Relaxed surfaces of Ti5C4O2 (R-3m)

Miller indices refer to the conventional cell with roughly a = 3.0 Å, c = 44.2 Å. A slab's termination, or an adsorbate's site, needn't be the most stable one. Unless it was free, the lattice is the bulk crystal's, which may come from another functional.

A (0001) slab (4 C, 2 O and 5 Ti atoms), relaxed in RPBE:
11
Lattice="3.0385 0 0 -1.5193 2.6315 0 0 0 26.7122" pbc="T T F"
O 0 0 7.306
Ti 1.519 0.877 8.228
C 0 1.754 9.551
Ti 0 0 10.815
C 1.519 0.877 12.086
Ti 0 1.754 13.356
C 0 0 14.626
Ti 1.519 0.877 15.897
C 0 1.754 17.161
Ti 0 0 18.484
O 1.519 0.877 19.407

A (0001) slab with H added as an adsorbate (16 C, 1 H, 8 O and 20 Ti atoms), relaxed in RPBE with the first 24 atoms held:
45
Lattice="6.0771 0 0 -3.0385 5.2629 0 0 0 26.7122" pbc="T T F"
O 0 0 6.056
O 3.039 0 6.056
O -1.519 2.631 6.056
O 1.519 2.631 6.056
Ti 1.519 0.877 6.978
Ti 4.558 0.877 6.978
Ti 0 3.509 6.978
Ti 3.039 3.509 6.978
C 0 1.754 8.301
C 3.039 1.754 8.301
C -1.519 4.386 8.301
C 1.519 4.386 8.301
Ti 0 0 9.565
Ti 3.039 0 9.565
Ti -1.519 2.631 9.565
Ti 1.519 2.631 9.565
C 1.519 0.877 10.836
C 4.558 0.877 10.836
C 0 3.509 10.836
C 3.039 3.509 10.836
Ti 0 1.754 12.106
Ti 3.039 1.754 12.106
Ti -1.519 4.386 12.106
Ti 1.519 4.386 12.106
C 3.039 -0.001 13.378
C 6.076 -0.001 13.378
C -1.519 2.631 13.381
C 1.519 2.633 13.378
Ti 4.558 0.883 14.622
Ti -0.005 3.505 14.622
Ti 3.044 3.505 14.622
Ti 1.519 0.877 14.651
C 0.006 1.751 15.929
C 3.032 1.751 15.929
C -1.519 4.393 15.929
C 1.519 4.386 15.919
Ti -1.519 2.631 17.207
Ti 1.519 2.695 17.167
Ti 0.055 5.231 17.167
Ti 2.984 5.231 17.167
O 4.558 0.866 18.168
O 0.009 3.514 18.168
O 3.029 3.514 18.168
O 1.519 0.877 18.334
H 1.519 0.877 19.305
